Relaxed crystal structures

IrTe6Br3 (R-3c), relaxed in r2SCAN+D4:
{"group": "R-3c", "cell": {"a": 14.85, "c": 9.859}, "sites": [["Ir", "6a", 0, 0, 0.25], ["Te", "36f", 0.0747, 0.1706, 0.095], ["Br", "18e", 0.7307, 0, 0.25]]}

GaTeBr (Pnma), relaxed in r2SCAN+D4:
{"group": "Pnma", "cell": {"a": 16.044, "b": 4.108, "c": 5.885}, "sites": [["Ga", "4c", 0.3102, 0.25, 0.0435], ["Te", "4c", 0.1681, 0.25, 0.2655], ["Br", "4c", 0.4271, 0.25, 0.2768]]}

LaTeBr (P4/nmm), relaxed in r2SCAN+D4:
{"group": "P4/nmm", "origin": 2, "cell": {"a": 4.672, "c": 8.438}, "sites": [["La", "2c", 0.25, 0.25, 0.2532], ["Te", "2c", 0.25, 0.25, 0.6388], ["Br", "2a", 0.75, 0.25, 0]]}

AcTeBr (P4/nmm), relaxed in r2SCAN+D4:
{"group": "P4/nmm", "origin": 2, "cell": {"a": 4.776, "c": 8.662}, "sites": [["Ac", "2c", 0.25, 0.25, 0.2547], ["Te", "2c", 0.25, 0.25, 0.6418], ["Br", "2a", 0.75, 0.25, 0]]}

AcTeBr (Pnma), relaxed in r2SCAN+D4:
{"group": "Pnma", "cell": {"a": 8.337, "b": 4.741, "c": 9.945}, "sites": [["Ac", "4c", 0.2483, 0.25, 0.1335], ["Br", "4c", 0.1346, 0.25, 0.4406], ["Te", "4c", 0.042, 0.25, 0.8293]]}

LaTeBr (Pnma), relaxed in r2SCAN+D4:
{"group": "Pnma", "cell": {"a": 8.165, "b": 4.603, "c": 9.721}, "sites": [["La", "4c", 0.2503, 0.25, 0.1346], ["Br", "4c", 0.1364, 0.25, 0.4403], ["Te", "4c", 0.0397, 0.25, 0.8315]]}

CuTe2Br (P21/c), relaxed in r2SCAN+D4:
{"group": "P2_1/c", "cell": {"a": 8.347, "b": 5.074, "c": 15.719, "beta": 135.31}, "sites": [["Cu", "4e", 0.3189, 0.8512, 0.2497], ["Te", "4e", 0.2943, 0.1984, 0.3555], ["Te", "4e", 0.0078, 0.5081, 0.1409], ["Br", "4e", 0.6764, 0.5993, 0.3832]]}

AlTeBr (Pnma), relaxed in r2SCAN+D4:
{"group": "Pnma", "cell": {"a": 16.244, "b": 4.12, "c": 5.907}, "sites": [["Al", "4c", 0.3148, 0.25, 0.0549], ["Te", "4c", 0.1732, 0.25, 0.2741], ["Br", "4c", 0.4296, 0.25, 0.2738]]}
